Relaxed crystal structures

Sr2FeRuO6 (I4/mmm), relaxed in r2SCAN+U:
{"group": "I4/mmm", "cell": {"a": 5.558, "c": 15.706}, "sites": [["Sr", "4c", 0, 0.5, 0], ["Sr", "4d", 0, 0.5, 0.25], ["Fe", "4e", 0, 0, 0.1216], ["Ru", "4e", 0, 0, 0.3737], ["O", "2a", 0, 0, 0], ["O", "2b", 0, 0, 0.5], ["O", "4e", 0, 0, 0.2525], ["O", "16m", 0.2534, 0.2534, 0.1256]]}

Sr5Ni2Fe2O11 (I4/mmm), relaxed in r2SCAN+U:
{"group": "I4/mmm", "cell": {"a": 3.86, "c": 35.359}, "sites": [["Sr", "2b", 0, 0, 0.5], ["Sr", "4e", 0, 0, 0.3887], ["Sr", "4e", 0, 0, 0.2888], ["Fe", "4e", 0, 0, 0.0533], ["Ni", "4e", 0, 0, 0.1655], ["O", "2a", 0, 0, 0], ["O", "8g", 0, 0.5, 0.0601], ["O", "8g", 0, 0.5, 0.1561], ["O", "4e", 0, 0, 0.2197]]}

Sr4Co2Fe2O11 (Fmmm), relaxed in r2SCAN+U:
{"group": "Fmmm", "cell": {"a": 7.603, "b": 7.824, "c": 15.608}, "sites": [["Sr", "8e", 0.25, 0.25, 0], ["Sr", "8f", 0.25, 0.25, 0.25], ["Co", "8i", 0, 0, 0.3668], ["Fe", "8i", 0, 0, 0.1215], ["O", "4a", 0, 0, 0], ["O", "8i", 0, 0, 0.2429], ["O", "16m", 0, 0.2464, 0.3784], ["O", "16n", 0.2292, 0, 0.3887]]}

Sr4Fe2Ru2O11 (I4/mmm), relaxed in r2SCAN+U:
{"group": "I4/mmm", "cell": {"a": 5.599, "c": 15.6}, "sites": [["Sr", "4c", 0, 0.5, 0], ["Sr", "4d", 0, 0.5, 0.25], ["Fe", "4e", 0, 0, 0.1208], ["Ru", "4e", 0, 0, 0.3762], ["O", "2a", 0, 0, 0], ["O", "4e", 0, 0, 0.2444], ["O", "16m", 0.2568, 0.2568, 0.1186]]}

Sr5Co2Fe2O11 (I4/mmm), relaxed in r2SCAN:
{"group": "I4/mmm", "cell": {"a": 3.882, "c": 35.158}, "sites": [["Sr", "2b", 0, 0, 0.5], ["Sr", "4e", 0, 0, 0.391], ["Sr", "4e", 0, 0, 0.2915], ["Fe", "4e", 0, 0, 0.0531], ["Co", "4e", 0, 0, 0.1688], ["O", "2a", 0, 0, 0], ["O", "8g", 0, 0.5, 0.0615], ["O", "8g", 0, 0.5, 0.1573], ["O", "4e", 0, 0, 0.2203]]}

Sr2FeRhO6 (I4/mmm), relaxed in r2SCAN+U:
{"group": "I4/mmm", "cell": {"a": 5.544, "c": 15.721}, "sites": [["Sr", "4c", 0, 0.5, 0], ["Sr", "4d", 0, 0.5, 0.25], ["Fe", "4e", 0, 0, 0.122], ["Rh", "4e", 0, 0, 0.3725], ["O", "2a", 0, 0, 0], ["O", "2b", 0, 0, 0.5], ["O", "4e", 0, 0, 0.2509], ["O", "16m", 0.2525, 0.2525, 0.1262]]}
